Relaxed structures: Fd-3m ZnGa2O4(100) on Fd-3m CoCr2O4(100)

1 cell of ZnGa2O4(100) on 1 of CoCr2O4(100), with [011] along [011]; the film is strained by −0.2% and −0.2% in the plane and +0.3% along its normal. The learned potential PET-MAD placed the film on the substrate, for up to three pairs of terminations. DFT then relaxed up to 6 Å on each side of the interface, with the rest of the substrate held and the rest of the film rigid, and the same atoms of each slab alone.

The interface (9 Co, 18 Cr, 18 Ga, 72 O and 9 Zn atoms), relaxed in r2SCAN+rVV10:
126
Lattice="5.8707 0 0 0 5.8707 0 0 0 51.2" pbc="T T F"
O 1.274 0.943 6.714
O 4.358 5.596 6.691
Cr 2.889 0.494 7.057
Co 5.846 0.055 7.749
O 2.992 1.593 8.805
O 2.875 4.175 8.856
Cr 1.483 2.883 9.001
O 0.007 4.242 8.982
O 5.824 1.663 9.064
Cr 4.352 2.994 9.055
Co 2.94 5.802 9.988
Cr 5.854 1.473 11.042
O 1.328 2.924 10.964
O 4.535 2.963 10.989
Cr 0.02 4.411 11.024
O 1.333 0.003 11.12
O 4.54 5.866 11.124
Co 2.923 2.937 12.1
O 0 1.339 13.026
O 0 4.532 13.026
Cr 1.468 0 13.116
Cr 4.403 0 13.116
O 2.935 1.339 13.207
O 2.935 4.532 13.207
Co 0 2.935 14.154
O 1.596 0 15.101
O 4.275 0 15.101
Cr 2.935 1.468 15.192
Cr 2.935 4.403 15.192
O 1.596 2.935 15.283
O 4.275 2.935 15.283
Co 0 0 16.23
O 2.935 1.596 17.177
O 2.935 4.275 17.177
Cr 1.468 2.935 17.267
Cr 4.403 2.935 17.267
O 0 1.596 17.358
O 0 4.275 17.358
Co 2.935 0 18.305
Cr 0 1.468 19.343
O 1.339 2.935 19.252
O 4.532 2.935 19.252
Cr 0 4.403 19.343
O 1.339 0 19.434
O 4.532 0 19.434
Co 2.935 2.936 20.385
O 0 1.334 21.323
O 0 4.537 21.323
Cr 1.468 0 21.417
Cr 4.403 0 21.417
O 2.936 1.335 21.513
O 2.936 4.537 21.513
Co 5.867 2.936 22.454
O 1.6 0.001 23.397
O 4.267 0.001 23.397
Cr 2.932 1.47 23.492
Cr 2.932 4.403 23.492
O 1.598 2.937 23.591
O 4.269 2.937 23.59
Co 5.869 0.001 24.525
O 2.937 1.605 25.478
O 2.937 4.269 25.478
Ga 1.473 2.937 25.579
Cr 4.413 2.937 25.567
O 0.005 1.601 25.67
O 0.006 4.273 25.67
Zn 2.937 0.002 26.611
O 1.334 2.937 27.558
O 4.541 2.937 27.561
O 1.335 0.001 27.748
O 4.537 0.002 27.749
Ga 0 1.469 27.654
Ga 5.87 4.405 27.654
Zn 2.938 2.938 28.691
O 0.002 1.335 29.636
O 0.001 4.54 29.636
Ga 1.469 0.002 29.731
Ga 4.404 0.003 29.732
O 2.936 1.336 29.828
O 2.937 4.539 29.828
Zn 0.001 2.938 30.771
O 4.271 0.007 31.714
O 1.602 5.869 31.714
Ga 2.936 1.47 31.81
Ga 2.936 4.405 31.81
O 1.601 2.934 31.908
O 4.271 2.943 31.908
Zn 0.001 0.002 32.854
O 2.94 1.602 33.801
O 2.931 4.271 33.801
Ga 1.469 2.936 33.898
Ga 4.404 2.937 33.899
O 0.004 1.602 33.995
O 5.868 4.27 33.993
Zn 2.936 0.001 34.942
O 1.335 2.942 35.889
O 4.538 2.934 35.889
Ga 0 1.469 35.985
Ga 0.001 4.405 35.985
O 1.336 0.007 36.083
O 4.537 5.869 36.083
Zn 2.937 2.937 37.029
O 5.867 1.335 37.976
O 0.005 4.537 37.977
Ga 1.468 0.002 38.074
Ga 4.405 0.001 38.073
O 2.932 1.334 38.169
O 2.94 4.537 38.17
Zn 0.016 2.938 39.083
O 1.602 0.003 40.072
Ga 2.953 1.472 40.149
O 4.271 5.867 40.069
O 1.608 2.926 40.226
O 4.276 2.962 40.199
Ga 2.918 4.412 40.168
Zn 5.868 5.804 41.205
O 2.983 1.665 42.124
Ga 4.456 2.994 42.133
Ga 1.452 2.884 42.189
O 2.931 4.243 42.21
O 0.061 4.177 42.336
O 5.815 1.593 42.388
Zn 2.963 0.053 43.44
Ga 0.051 0.499 44.138
O 1.667 0.947 44.477
O 4.449 5.61 44.507

The strained slab of Fd-3m ZnGa2O4(100) alone (18 Ga, 36 O and 9 Zn atoms), relaxed in r2SCAN+rVV10:
63
Lattice="5.8707 0 0 0 5.8707 0 0 0 33.6" pbc="T T F"
O 3.203 4.355 7.248
O 1.951 1.28 7.307
Ga 2.427 2.893 7.63
Zn 2.878 5.848 8.304
O 4.631 2.874 9.413
O 1.343 2.997 9.377
O 4.558 0.007 9.545
Ga 0.061 1.485 9.552
Ga 5.809 4.351 9.621
O 1.274 5.822 9.631
Zn 3.009 2.943 10.542
O 0.011 1.33 11.522
Ga 4.391 0.025 11.576
O 5.839 4.537 11.553
Ga 1.464 5.855 11.595
O 2.931 1.34 11.68
O 2.94 4.539 11.685
Zn 5.869 2.923 12.658
O 4.27 0.008 13.579
O 1.602 5.87 13.579
Ga 2.935 1.471 13.676
Ga 2.935 4.406 13.675
O 1.601 2.935 13.773
O 4.27 2.944 13.774
Zn 0 0.003 14.72
O 2.939 1.603 15.667
O 2.931 4.271 15.667
Ga 1.468 2.937 15.764
Ga 4.403 2.938 15.765
O 0.004 1.603 15.861
O 5.867 4.271 15.859
Zn 2.935 0.002 16.807
O 1.335 2.943 17.755
O 4.537 2.935 17.754
O 1.335 0.008 17.949
O 4.536 0 17.949
Ga 0 1.47 17.851
Ga 0 4.406 17.851
Zn 2.936 2.938 18.895
O 5.866 1.336 19.842
O 0.004 4.538 19.842
Ga 1.468 0.003 19.94
Ga 4.404 0.002 19.939
O 2.932 1.335 20.034
O 2.939 4.538 20.036
Zn 0.015 2.939 20.948
O 1.601 0.004 21.938
O 4.271 5.868 21.934
Ga 2.952 1.473 22.015
Ga 2.918 4.413 22.034
O 1.607 2.927 22.091
O 4.275 2.963 22.064
Zn 5.868 5.805 23.071
O 2.982 1.666 23.99
Ga 4.455 2.995 23.999
Ga 1.452 2.885 24.055
O 2.931 4.244 24.075
O 0.06 4.178 24.201
O 5.814 1.594 24.254
Zn 2.962 0.054 25.305
Ga 0.05 0.5 26.004
O 1.666 0.948 26.343
O 4.448 5.611 26.373

The interface (9 Co, 18 Cr, 18 Ga, 72 O and 9 Zn atoms), relaxed in r2SCAN+rVV10:
126
Lattice="5.8707 0 0 0 5.8707 0 0 0 51.2" pbc="T T F"
O 4.264 0.396 6.529
O 1.461 2.316 6.917
Cr 2.861 1.28 6.999
Co 5.339 0.039 7.999
Cr 1.395 2.934 8.721
O 2.974 1.539 8.934
O 2.88 4.177 8.851
O 5.774 4.269 8.944
O 5.75 1.637 9.08
Cr 4.267 2.959 9.169
Co 2.92 5.746 10.008
O 1.301 2.946 10.889
Cr 0.012 1.48 11.043
O 4.528 2.964 11.047
Cr 0.025 4.402 11.045
O 1.327 5.868 11.132
O 4.547 5.855 11.131
Co 2.854 2.935 12.083
O 0 1.339 13.03
O 0 4.532 13.03
Cr 1.468 0 13.121
Cr 4.403 0 13.121
O 2.935 1.339 13.212
O 2.935 4.532 13.212
Co 0 2.935 14.159
O 1.596 0 15.106
O 4.275 0 15.106
Cr 2.935 1.468 15.197
Cr 2.935 4.403 15.197
O 1.596 2.935 15.288
O 4.275 2.935 15.288
Co 0 0 16.235
O 2.935 1.596 17.182
O 2.935 4.275 17.182
Cr 1.468 2.935 17.272
Cr 4.403 2.935 17.272
O 0 1.596 17.363
O 0 4.275 17.363
Co 2.935 0 18.31
Cr 0 1.468 19.348
O 1.339 2.935 19.257
O 4.532 2.935 19.257
Cr 0 4.403 19.348
O 1.339 0 19.439
O 4.532 0 19.439
Co 2.935 2.936 20.389
O 0 1.335 21.328
O 0 4.537 21.328
Cr 1.468 0 21.421
Cr 4.403 0.001 21.422
O 2.936 1.335 21.518
O 2.936 4.537 21.519
Co 5.867 2.936 22.459
O 1.6 0.001 23.402
O 4.267 0.001 23.401
Cr 2.932 1.47 23.496
Cr 2.932 4.403 23.496
O 1.598 2.937 23.596
O 4.269 2.937 23.595
Co 5.869 0.002 24.529
O 2.936 1.605 25.483
O 2.936 4.27 25.483
Ga 1.473 2.937 25.584
Cr 4.413 2.937 25.571
O 0.005 1.601 25.675
O 0.005 4.273 25.675
Zn 2.937 0.002 26.616
O 1.334 2.938 27.563
O 4.541 2.938 27.566
Ga 0 1.47 27.659
Ga 5.87 4.405 27.659
O 1.335 0.002 27.753
O 4.537 0.003 27.754
Zn 2.938 2.938 28.696
O 0.001 1.336 29.641
O 0.001 4.54 29.641
Ga 1.469 0.002 29.736
Ga 4.404 0.003 29.737
O 2.936 1.336 29.833
O 2.937 4.54 29.833
Zn 0 2.938 30.776
O 4.271 0.007 31.719
O 1.602 5.869 31.718
Ga 2.936 1.47 31.815
Ga 2.936 4.405 31.815
O 1.601 2.934 31.913
O 4.271 2.943 31.913
Zn 0.001 0.002 32.859
O 2.94 1.602 33.806
O 2.931 4.271 33.806
Ga 1.469 2.937 33.903
Ga 4.404 2.938 33.904
O 0.004 1.602 34
O 5.868 4.27 33.998
Zn 2.936 0.001 34.947
O 1.335 2.942 35.894
O 4.538 2.934 35.894
Ga 0 1.469 35.99
Ga 0 4.405 35.99
O 1.336 0.007 36.088
O 4.537 5.87 36.088
Zn 2.936 2.937 37.034
O 5.867 1.335 37.981
O 0.005 4.537 37.981
Ga 1.468 0.002 38.079
Ga 4.404 0.001 38.078
O 2.932 1.335 38.173
O 2.94 4.537 38.175
Zn 5.791 2.937 39.111
O 1.613 5.856 40.071
O 4.266 5.869 40.07
Ga 2.949 1.48 40.159
O 1.594 2.966 40.152
Ga 2.963 4.403 40.157
O 4.239 2.947 40.309
Zn 5.858 5.75 41.193
Ga 1.332 2.962 42.03
O 2.816 1.64 42.122
O 0.04 1.544 42.267
O 5.816 4.18 42.349
O 2.841 4.271 42.255
Ga 4.333 2.936 42.481
Zn 2.41 0.041 43.203
Ga 5.799 1.278 44.201
O 4.399 2.314 44.284
O 1.325 0.383 44.67

The strained slab of Fd-3m ZnGa2O4(100) alone (18 Ga, 36 O and 9 Zn atoms), relaxed in r2SCAN+rVV10:
63
Lattice="5.8707 0 0 0 5.8707 0 0 0 33.6" pbc="T T F"
O 2.594 4.224 7.085
O 0.569 1.485 7.459
Ga 1.644 2.857 7.532
Zn 2.908 5.308 8.558
Ga 5.864 1.4 9.269
O 4.628 2.889 9.412
O 1.393 2.978 9.47
O 4.537 5.779 9.508
O 1.304 5.754 9.623
Ga 5.849 4.271 9.725
Zn 3.049 2.923 10.554
O 5.864 1.305 11.44
Ga 1.459 0.017 11.587
Ga 4.406 0.029 11.594
O 5.848 4.533 11.599
O 2.938 1.333 11.68
O 2.95 4.55 11.681
Zn 0 2.861 12.636
O 4.27 0.008 13.575
O 1.602 5.87 13.574
Ga 2.936 1.471 13.671
Ga 2.935 4.406 13.671
O 1.601 2.935 13.769
O 4.271 2.944 13.769
Zn 0.001 0.003 14.715
O 2.94 1.603 15.662
O 2.931 4.271 15.662
Ga 1.469 2.937 15.759
Ga 4.403 2.938 15.76
O 0.004 1.603 15.856
O 5.867 4.271 15.854
Zn 2.936 0.002 16.802
O 1.335 2.943 17.75
O 4.537 2.935 17.75
Ga 0 1.47 17.846
Ga 0 4.406 17.846
O 1.335 0.008 17.944
O 4.536 0 17.944
Zn 2.936 2.938 18.89
O 5.867 1.336 19.837
O 0.004 4.538 19.837
Ga 1.468 0.003 19.935
Ga 4.404 0.002 19.934
O 2.932 1.335 20.029
O 2.939 4.538 20.031
Zn 5.791 2.937 20.967
O 1.613 5.857 21.927
O 4.266 5.87 21.925
Ga 2.949 1.481 22.015
O 1.594 2.967 22.008
Ga 2.963 4.404 22.013
O 4.239 2.948 22.165
Zn 5.858 5.75 23.049
Ga 1.332 2.963 23.886
O 2.816 1.641 23.978
O 0.04 1.544 24.123
O 2.841 4.272 24.111
O 5.816 4.181 24.205
Ga 4.333 2.937 24.337
Zn 2.41 0.042 25.058
Ga 5.799 1.279 26.057
O 4.399 2.315 26.14
O 1.325 0.384 26.526

The interface (9 Co, 18 Cr, 18 Ga, 72 O and 9 Zn atoms), relaxed in r2SCAN+rVV10:
126
Lattice="5.8707 0 0 0 5.8707 0 0 0 51.2" pbc="T T F"
O 1.274 0.943 6.634
O 4.358 5.596 6.611
Cr 2.889 0.494 6.977
Co 5.846 0.055 7.669
O 2.992 1.593 8.725
O 2.875 4.175 8.775
Cr 1.483 2.883 8.921
O 0.007 4.242 8.902
O 5.824 1.663 8.983
Cr 4.352 2.994 8.975
Co 2.94 5.802 9.908
O 1.328 2.924 10.884
O 4.535 2.963 10.909
Cr 0.02 4.411 10.943
O 1.333 0.003 11.04
Cr 5.854 1.473 10.961
O 4.54 5.866 11.044
Co 2.923 2.937 12.019
O 0 1.339 12.945
O 0 4.532 12.945
Cr 1.468 0 13.036
Cr 4.403 0 13.036
O 2.935 1.339 13.127
O 2.935 4.532 13.127
Co 0 2.935 14.073
O 1.596 0 15.021
O 4.275 0 15.021
Cr 2.935 1.468 15.111
Cr 2.935 4.403 15.111
O 1.596 2.935 15.202
O 4.275 2.935 15.202
Co 0 0 16.149
O 2.935 1.596 17.096
O 2.935 4.275 17.096
Cr 1.468 2.935 17.187
Cr 4.403 2.935 17.187
O 0 1.596 17.278
O 0 4.275 17.278
Co 2.935 0 18.225
O 1.339 2.935 19.172
O 4.532 2.935 19.172
Cr 0 1.468 19.263
Cr 0 4.403 19.263
O 1.339 0 19.353
O 4.532 0 19.353
Co 2.935 2.936 20.313
O 0 1.333 21.245
O 0 4.539 21.245
Cr 1.479 0 21.331
Cr 4.391 0.001 21.331
O 2.936 1.343 21.452
O 2.936 4.529 21.452
Co 5.867 2.936 22.379
O 1.633 0.001 23.291
O 4.237 0.001 23.29
Cr 2.934 1.47 23.452
O 1.605 2.937 23.509
O 4.264 2.937 23.514
Cr 2.934 4.404 23.454
Co -0.001 0.002 24.247
O 0.005 1.571 25.483
O 2.939 1.626 25.489
Ga 1.393 2.937 25.486
Cr 4.443 2.936 25.482
O 2.939 4.249 25.489
O 0.005 4.303 25.483
Zn 0.002 0.002 26.743
Ga 2.938 1.474 27.519
O 1.612 2.938 27.463
O 4.259 2.938 27.467
Ga 2.938 4.402 27.519
O 1.644 0.002 27.684
O 4.233 0.002 27.685
Zn 0.001 2.937 28.608
O 2.937 1.342 29.548
O 2.937 4.532 29.548
Ga 1.488 0.001 29.663
Ga 4.386 0.002 29.663
O 0.002 1.33 29.737
O 0.001 4.545 29.737
Zn 2.937 2.937 30.681
O 4.538 0.007 31.632
O 1.335 5.869 31.632
Ga 0.002 1.469 31.728
Ga 0.002 4.404 31.728
O 1.336 2.934 31.826
O 4.537 2.942 31.826
Zn 2.937 0.001 32.772
O 5.868 1.602 33.719
O 0.006 4.27 33.719
Ga 1.468 2.936 33.816
Ga 4.405 2.937 33.817
O 2.933 1.602 33.913
O 2.941 4.269 33.911
Zn 0.002 0 34.86
O 1.602 2.942 35.807
O 4.271 2.933 35.807
Ga 2.937 1.469 35.903
Ga 2.937 4.405 35.903
O 1.602 0.007 36.001
O 4.272 5.869 36.001
Zn 0.001 2.937 36.947
O 2.942 1.335 37.894
O 2.933 4.537 37.895
Ga 1.469 0.002 37.992
Ga 4.404 0.001 37.991
O 0.005 1.334 38.087
O 5.869 4.537 38.088
Zn 3.017 2.936 39.024
O 1.324 5.856 39.984
O 4.543 5.869 39.983
Ga 5.859 1.48 40.072
O 1.343 2.966 40.065
Ga 5.846 4.403 40.07
O 4.569 2.947 40.222
Zn 2.95 5.749 41.106
Ga 1.605 2.962 41.943
O 0.122 1.64 42.035
O 2.898 1.543 42.18
O 0.097 4.271 42.168
O 2.993 4.179 42.262
Ga 4.475 2.935 42.395
Zn 0.528 0.04 43.116
Ga 3.009 1.278 44.114
O 4.409 2.314 44.197
O 1.612 0.383 44.583
